Relaxed surfaces of NbTeBr (C2/m)

Miller indices refer to the conventional cell with roughly a = 15.0 Å, b = 3.6 Å, c = 6.4 Å, beta = 111.9°. A slab's termination, or an adsorbate's site, needn't be the most stable one. Unless it was free, the lattice is the bulk crystal's, which may come from another functional.

A (100) slab (4 Br, 4 Nb and 4 Te atoms), relaxed in r2SCAN+D4:
12
Lattice="3.5032 0 0 0 6.3869 0 0 0 26.1982" pbc="T T F"
Te 0 2.492 7.392
Br 1.752 5.691 8.094
Nb 1.752 1.842 9.441
Nb 0 4.194 9.562
Br 0 0.344 10.902
Te 1.752 3.543 11.614
Te 1.752 0.285 14.584
Br 0 3.484 15.297
Nb 0 6.02 16.636
Nb 1.752 1.986 16.757
Br 1.752 4.523 18.104
Te 0 1.336 18.806

A (401) slab (10 Br, 10 Nb and 10 Te atoms), relaxed in r2SCAN+D4:
30
Lattice="3.5032 0 0 1.7516 16.6442 0 0 0 30.0616" pbc="T T F"
Te 1.751 15.002 7.454
Nb 3.503 13.624 9.109
Br 1.751 1.049 9.398
Br 1.751 11.628 9.408
Te 3.503 4.282 10.122
Nb 1.751 15.723 10.135
Nb 1.751 2.792 11.693
Te 3.503 14.241 11.745
Br 1.751 6.882 12.114
Br 3.503 0.809 12.396
Nb 3.503 4.882 12.796
Te 3.503 10.09 12.916
Te 1.751 3.385 14.365
Nb 1.751 8.563 14.456
Br 1.752 12.619 14.961
Br 3.503 6.567 15.101
Nb 3.503 10.623 15.606
Te 3.503 15.802 15.696
Te 1.752 9.096 17.146
Nb 1.752 14.304 17.266
Br 3.503 1.733 17.665
Br 3.503 12.305 17.947
Te 1.752 4.945 18.316
Nb 3.504 16.394 18.369
Nb 3.504 3.463 19.926
Te 1.752 14.904 19.94
Br 1.752 1.493 20.664
Br 3.504 7.558 20.654
Nb 1.752 5.562 20.953
Te 3.504 4.184 22.608
